Relaxed crystal structures

VBr2Cl (C2/m), relaxed in r2SCAN+U+rVV10:
{"group": "C2/m", "cell": {"a": 6.471, "b": 10.657, "c": 6.521, "beta": 109.82}, "sites": [["V", "4g", 0, 0.1678, 0], ["Br", "8j", 0.247, 0.1757, 0.7611], ["Cl", "4i", 0.2097, 0, 0.2211]]}

RbVBr3 (P63/mmc), relaxed in r2SCAN+U+rVV10:
{"group": "P6_3/mmc", "cell": {"a": 7.389, "c": 6.256}, "sites": [["Rb", "2d", "1/3", "2/3", 0.75], ["V", "2a", 0, 0, 0], ["Br", "6h", 0.1657, 0.3314, 0.25]]}

VBr2 (P-3m1), relaxed in r2SCAN:
{"group": "P-3m1", "cell": {"a": 3.771, "c": 6.514}, "sites": [["V", "1a", 0, 0, 0], ["Br", "2d", "1/3", "2/3", 0.2297]]}

NbVBr6 (C2), relaxed in r2SCAN+U+rVV10:
{"group": "C2", "cell": {"a": 6.512, "b": 11.078, "c": 6.625, "beta": 109.6}, "sites": [["V", "2a", 0, 0.158, 0], ["Nb", "2a", 0, 0.8323, 0], ["Br", "4c", 0.2523, 0.1683, 0.7622], ["Br", "4c", 0.2485, 0.8266, 0.7642], ["Br", "4c", 0.24, -0.007, 0.2518]]}

TiVBr6 (P1), relaxed in r2SCAN+U+rVV10:
{"group": "P1", "cell": {"a": 6.448, "b": 6.497, "c": 6.584, "alpha": 98.79, "beta": 100.32, "gamma": 119.72}, "sites": [["Ti", "1a", 0, 0, 0], ["V", "1a", 0.6726, 0.3417, 0.9995], ["Br", "1a", 0.0549, 0.3938, 0.2425], ["Br", "1a", 0.2616, 0.2373, 0.7596], ["Br", "1a", 0.417, 0.1023, 0.2371], ["Br", "1a", 0.6095, 0.9471, 0.7585], ["Br", "1a", 0.7611, 0.7412, 0.2349], ["Br", "1a", 0.9037, 0.5873, 0.765]]}

PdV2Br6 (P-31m), relaxed in r2SCAN+U+rVV10:
{"group": "P-31m", "cell": {"a": 6.6, "c": 6.09}, "sites": [["Pd", "1a", 0, 0, 0], ["V", "2c", "1/3", "2/3", 0], ["Br", "6k", 0.337, 0, 0.2416]]}

Rb2PdVBr6 (P4/mmm), relaxed in r2SCAN:
{"group": "P4/mmm", "cell": {"a": 5.246, "c": 10.641}, "sites": [["Pd", "1a", 0, 0, 0], ["V", "1b", 0, 0, 0.5], ["Rb", "2h", 0.5, 0.5, 0.2404], ["Br", "2f", 0, 0.5, 0], ["Br", "2e", 0, 0.5, 0.5], ["Br", "2g", 0, 0, 0.254]]}

PdVBr4 (P2/m), relaxed in r2SCAN:
{"group": "P2/m", "cell": {"a": 6.657, "b": 3.822, "c": 6.35, "beta": 90.31}, "sites": [["Pd", "1a", 0, 0, 0], ["V", "1e", 0.5, 0.5, 0], ["Br", "2m", 0.3406, 0, 0.2295], ["Br", "2n", 0.8252, 0.5, 0.2297]]}

NiV2Br6 (P-31m), relaxed in r2SCAN:
{"group": "P-31m", "cell": {"a": 6.527, "c": 6.409}, "sites": [["Ni", "1a", 0, 0, 0], ["V", "2c", "1/3", "2/3", 0], ["Br", "6k", 0.3266, 0, 0.2251]]}

PdV2Br4Cl2 (C2/m), relaxed in r2SCAN+U+rVV10:
{"group": "C2/m", "cell": {"a": 6.517, "b": 11.22, "c": 6.01, "beta": 89.19}, "sites": [["Pd", "2a", 0, 0, 0], ["V", "4g", 0, 0.3373, 0], ["Cl", "4i", 0.336, 0, 0.2204], ["Br", "8j", 0.8289, 0.1689, 0.2481]]}
